Relaxed crystal structures

Ag2PtF6 (R-3), relaxed in r2SCAN+D4:
{"group": "R-3", "cell": {"a": 6.048, "c": 11.805}, "sites": [["Ag", "6c", 0, 0, 0.2867], ["Pt", "3a", 0, 0, 0], ["F", "18f", 0.0416, 0.2925, 0.0864]]}

AgHgBr3 (Cmc21), relaxed in r2SCAN+D4:
{"group": "Cmc2_1", "cell": {"a": 4.256, "b": 20.126, "c": 6.957}, "sites": [["Ag", "4a", 0, 0.1647, 0], ["Hg", "4a", 0, 0.3734, -0.0391], ["Br", "4a", 0, 0.0644, 0.2867], ["Br", "4a", 0, 0.2689, 0.7325], ["Br", "4a", 0, 0.403, 0.3153]]}

AgP3Se6 (C2), relaxed in r2SCAN+D4:
{"group": "C2", "cell": {"a": 6.251, "b": 11.438, "c": 7.004, "beta": 105.62}, "sites": [["Ag", "2a", 0, 0, 0], ["P", "2a", 0, 0.3359, 0], ["P", "4c", 0.0493, 0.6837, 0.1648], ["Se", "4c", 0.2174, 0.5248, 0.2794], ["Se", "4c", 0.2422, 0.3414, 0.7488], ["Se", "4c", 0.2216, 0.1985, 0.2373]]}

Ag2HfBr6 (R-3), relaxed in r2SCAN+D4:
{"group": "R-3", "cell": {"a": 6.938, "c": 18.726}, "sites": [["Ag", "6c", 0, 0, 0.3205], ["Hf", "3a", 0, 0, 0], ["Br", "18f", 0.0164, 0.3133, 0.0828]]}

AgAuCl4 (C2/c), relaxed in r2SCAN+D4:
{"group": "C2/c", "cell": {"a": 12.495, "b": 4.081, "c": 13.077, "beta": 117.94}, "sites": [["Ag", "4e", 0, 0.4915, 0.25], ["Au", "4a", 0, 0, 0], ["Cl", "8f", 0.1186, 0.0237, 0.4081], ["Cl", "8f", 0.1384, 0.3187, 0.6495]]}

AgHgBr3 (P21/m), relaxed in r2SCAN+D4:
{"group": "P2_1/m", "cell": {"a": 6.445, "b": 6.078, "c": 8.025, "beta": 110.57}, "sites": [["Ag", "2e", 0.2032, 0.25, 0.1416], ["Hg", "2e", 0.797, 0.25, 0.5009], ["Br", "2e", 0.2464, 0.25, 0.4911], ["Br", "2e", 0.6279, 0.25, 0.1657], ["Br", "2e", 0.8564, 0.25, 0.8328]]}

AgCdBr3 (P21), relaxed in r2SCAN+D4:
{"group": "P2_1", "cell": {"a": 7.85, "b": 6.762, "c": 7.441, "beta": 127.72}, "sites": [["Ag", "2a", 0.7567, 0, 0.2339], ["Cd", "2a", 0.1732, 0.9086, 0.1629], ["Br", "2a", 0.7897, 0.7956, 0.7941], ["Br", "2a", 0.4545, 0.7381, 1.1406], ["Br", "2a", 1.1375, 0.8146, 0.4785]]}

AgHgBr3 (C2/m), relaxed in r2SCAN+D4:
{"group": "C2/m", "cell": {"a": 6.493, "b": 13.965, "c": 6.964, "beta": 106.02}, "sites": [["Ag", "4i", 0.2415, 0, 0.6052], ["Hg", "4g", 0, 0.148, 0], ["Br", "4i", 0.2821, 0, 0.2349], ["Br", "8j", 0.2152, 0.1737, 0.7517]]}

AgP3Se6 (R3), relaxed in r2SCAN+D4:
{"group": "R3", "cell": {"a": 6.384, "c": 20.264}, "sites": [["Ag", "3a", "1/3", "2/3", 0.99], ["P", "3a", "2/3", "1/3", -0.0084], ["P", "3a", 0, 0, 0.0456], ["P", "3a", 0, 0, 0.9363], ["Se", "9b", 0.3433, 0.0272, 0.076], ["Se", "9b", 0.6853, 0.0321, 0.9063]]}
